Relaxed crystal structures

PtTe2Br6 (P-1), relaxed in rev-vdW-DF2:
{"group": "P-1", "cell": {"a": 4.366, "b": 7.723, "c": 9.216, "alpha": 106.37, "beta": 94.62, "gamma": 93.76}, "sites": [["Pt", "1a", 0, 0, 0], ["Te", "2i", 0.3989, 0.2179, 0.2059], ["Br", "2i", 0.1389, 0.509, 0.209], ["Br", "2i", 0.2333, 0.1981, 0.4585], ["Br", "2i", 0.2884, 0.1415, 0.837]]}

K2PtTe2 (Immm), relaxed in rev-vdW-DF2:
{"group": "Immm", "cell": {"a": 3.996, "b": 7.832, "c": 10.228}, "sites": [["Pt", "2a", 0, 0, 0], ["Te", "4h", 0.5, 0.2255, 0], ["K", "4j", 0, 0.5, 0.207]]}

PtTeCl2 (C2/m), relaxed in rev-vdW-DF2:
{"group": "C2/m", "cell": {"a": 8.34, "b": 7.374, "c": 8.03, "beta": 112.88}, "sites": [["Pt", "4g", 0, 0.2569, 0], ["Te", "4i", 0.9313, 0, 0.1717], ["Cl", "4i", 0.1963, 0, 0.4402], ["Cl", "4i", 0.4429, 0, 0.1739]]}

Pt2TeCl4 (Pm), relaxed in rev-vdW-DF2:
{"group": "Pm", "cell": {"a": 4.324, "b": 3.542, "c": 11.691, "beta": 99.22}, "sites": [["Pt", "1a", 0, 0, 0], ["Te", "1b", 0.3363, 0.5, 0.1113], ["Cl", "1b", 0.6876, 0.5, 0.8921], ["Cl", "1b", 0.1139, 0.5, 0.2885], ["Cl", "1a", 0.671, 0, 0.4772], ["Pt", "1b", 0.9154, 0.5, 0.5859], ["Cl", "1a", 0.1577, 0, 0.6956]]}

Pt2TeCl2 (Imm2), relaxed in rev-vdW-DF2:
{"group": "Imm2", "cell": {"a": 11.52, "b": 3.573, "c": 5.542}, "sites": [["Te", "2a", 0, 0, 0.5], ["Pt", "4c", 0.1166, 0.5, 0.2583], ["Cl", "4c", 0.1873, 0, -0.0573]]}

Pt3TeBr4Cl2 (Pm), relaxed in rev-vdW-DF2:
{"group": "Pm", "cell": {"a": 8.7, "b": 3.643, "c": 8.902, "beta": 100.79}, "sites": [["Pt", "1a", 0, 0, 0], ["Te", "1b", 0.0609, 0.5, 0.8245], ["Cl", "1b", 0.9327, 0.5, 0.1605], ["Cl", "1b", 0.3526, 0.5, 0.8945], ["Pt", "1b", 0.3504, 0.5, 0.3767], ["Br", "1a", 0.249, 0, 0.5163], ["Br", "1a", 0.4314, 0, 0.2244], ["Pt", "1b", 0.7288, 0.5, 0.6283], ["Br", "1a", 0.6285, 0, 0.7693], ["Br", "1a", 0.8194, 0, 0.4779]]}
